Relaxed crystal structures

GdPd3 (Pm-3m), relaxed in r2SCAN:
{"group": "Pm-3m", "cell": {"a": 4.115}, "sites": [["Gd", "1a", 0, 0, 0], ["Pd", "3c", 0, 0.5, 0.5]]}

GdAl3 (Pm-3m), relaxed in r2SCAN:
{"group": "Pm-3m", "cell": {"a": 4.259}, "sites": [["Gd", "1a", 0, 0, 0], ["Al", "3c", 0, 0.5, 0.5]]}

GdCoAl3 (Pm-3m), relaxed in r2SCAN:
{"group": "Pm-3m", "cell": {"a": 4.491}, "sites": [["Gd", "1a", 0, 0, 0], ["Al", "3c", 0, 0.5, 0.5], ["Co", "1b", 0.5, 0.5, 0.5]]}

GdSn3 (Pm-3m), relaxed in r2SCAN:
{"group": "Pm-3m", "cell": {"a": 4.704}, "sites": [["Gd", "1a", 0, 0, 0], ["Sn", "3c", 0, 0.5, 0.5]]}

GdSi3 (Pm-3m), relaxed in r2SCAN:
{"group": "Pm-3m", "cell": {"a": 4.145}, "sites": [["Gd", "1a", 0, 0, 0], ["Si", "3c", 0, 0.5, 0.5]]}

GdCoSi3 (Pm-3m), relaxed in r2SCAN:
{"group": "Pm-3m", "cell": {"a": 4.43}, "sites": [["Gd", "1a", 0, 0, 0], ["Si", "3c", 0, 0.5, 0.5], ["Co", "1b", 0.5, 0.5, 0.5]]}

GdZn (Pm-3m), relaxed in r2SCAN:
{"group": "Pm-3m", "cell": {"a": 3.583}, "sites": [["Gd", "1a", 0, 0, 0], ["Zn", "1b", 0.5, 0.5, 0.5]]}

GdGa3 (Pm-3m), relaxed in r2SCAN:
{"group": "Pm-3m", "cell": {"a": 4.267}, "sites": [["Gd", "1a", 0, 0, 0], ["Ga", "3c", 0, 0.5, 0.5]]}
